Relaxed structures: Ge/Cd0.125Mg0.875S on Ge(110)

Each layer is strained to the substrate's lattice, and an alloy is one quasirandom cell.

A superlattice of the two layers (Cd4Ge64Mg28S32), relaxed in r2SCAN:
128
Lattice="7.9903 0 0 0 11.3 0 0 0 32.0955" pbc="T T T"
Ge 5.992 4.333 0.893
Ge 1.997 9.995 0.898
Ge 5.994 9.978 0.914
Ge 1.998 4.416 1.003
Ge 4.002 0.081 1.085
Ge 7.984 0.082 1.093
Ge 4.024 5.768 1.102
Ge 7.961 5.767 1.099
Ge 4.003 1.682 2.959
Ge 7.984 1.682 2.962
Ge 1.998 3.083 3.034
Ge 5.993 3.105 3.002
Ge 3.999 7.347 2.985
Ge 7.988 7.347 2.983
Ge 1.999 8.756 2.999
Ge 5.993 8.757 3.019
Ge 0.001 0.255 4.965
Ge 3.995 0.255 4.966
Ge 1.998 4.486 5.027
Ge 5.993 4.489 5.012
Ge 0.002 5.899 4.971
Ge 3.995 5.899 4.97
Ge 1.998 10.14 5.009
Ge 5.993 10.145 5.02
Ge 0.001 1.67 6.966
Ge 3.995 1.668 6.971
Ge 1.998 3.08 7.021
Ge 5.993 3.081 7.01
Ge 0.001 7.319 6.972
Ge 3.995 7.318 6.97
Ge 1.999 8.732 7.008
Ge 5.993 8.731 7.013
Ge 0 0.254 8.959
Ge 3.996 0.255 8.97
Ge 1.998 4.495 9.015
Ge 5.994 4.494 9.01
Ge 0 5.909 8.974
Ge 3.996 5.907 8.969
Ge 1.998 10.143 9.009
Ge 5.993 10.142 9.011
Ge 0 1.661 10.954
Ge 3.995 1.663 10.969
Ge 1.997 3.074 11.012
Ge 5.994 3.074 11.011
Ge 0 7.316 10.972
Ge 3.995 7.321 10.961
Ge 1.997 8.731 11.014
Ge 5.994 8.73 11.015
Ge 0 0.257 12.946
Ge 3.996 0.278 12.979
Ge 2.001 4.524 12.996
Ge 5.99 4.524 12.998
Ge 0 5.933 12.983
Ge 3.995 5.934 12.962
Ge 2.005 10.156 13.022
Ge 5.986 10.156 13.02
Ge 2.027 2.943 14.876
Ge 5.963 2.943 14.883
Ge 2.004 8.556 14.895
Ge 5.986 8.557 14.892
Ge 0.001 1.593 14.976
Ge 3.994 1.509 15.086
Ge 3.996 7.153 15.069
Ge 7.989 7.169 15.085
Cd 0.001 11.26 16.932
S 1.999 4.041 17.002
S 5.992 4.038 17.02
S 2.029 9.66 17.011
S 5.961 9.666 17.003
Mg 0 5.48 17.06
Mg 3.996 5.484 17.059
Mg 3.994 11.125 17.07
Mg 2.004 2.571 19.002
Mg 5.987 2.577 19.034
Mg 1.995 8.216 19.014
Mg 5.997 8.219 18.999
S 3.996 1.175 19.1
S 4 6.837 19.081
S 7.987 6.831 19.085
S 0 1.228 19.161
S 2.005 4.071 20.922
S 5.984 4.014 21.015
S 2 9.633 21.011
S 5.992 9.621 21
Mg 7.986 11.025 21.05
Mg 4.008 5.432 21.056
Mg 7.977 5.421 21.062
Mg 4.002 11.034 21.06
S 7.929 1.169 22.999
Cd 2.014 2.613 22.995
Mg 5.982 2.613 23.015
Mg 2.002 8.22 23.007
Mg 5.987 8.22 23.003
S 4.06 1.121 23.056
S 3.995 6.811 23.054
S 7.989 6.822 23.056
S 5.991 4.004 25.02
S 2.058 9.59 25.018
S 5.925 9.579 25.019
S 1.997 4.052 25.078
Mg 4.006 5.429 25.065
Mg 7.978 5.428 25.061
Mg 3.997 11.056 25.068
Cd 7.982 11.052 25.09
Mg 2.009 2.59 27.023
Mg 5.978 2.598 27.014
Mg 2.003 8.207 27.015
Mg 5.986 8.219 27.021
S 3.995 1.17 27.061
S 4.003 6.815 27.076
S 7.981 6.829 27.063
S 7.987 1.225 27.152
S 1.999 4.064 28.932
S 5.988 4.011 28.991
S 1.998 9.645 28.975
S 5.992 9.651 28.979
Mg 4 5.406 29.066
Mg 7.982 5.404 29.051
Mg 0.003 11.034 29.084
Mg 3.991 11.04 29.052
Mg 5.992 2.644 31.008
Mg 1.996 8.311 31.015
Mg 5.993 8.315 31.015
S 4.027 1.178 31.06
S 7.958 1.181 31.079
Cd 1.999 2.777 31.147
S 3.996 6.874 31.069
S 7.989 6.869 31.061
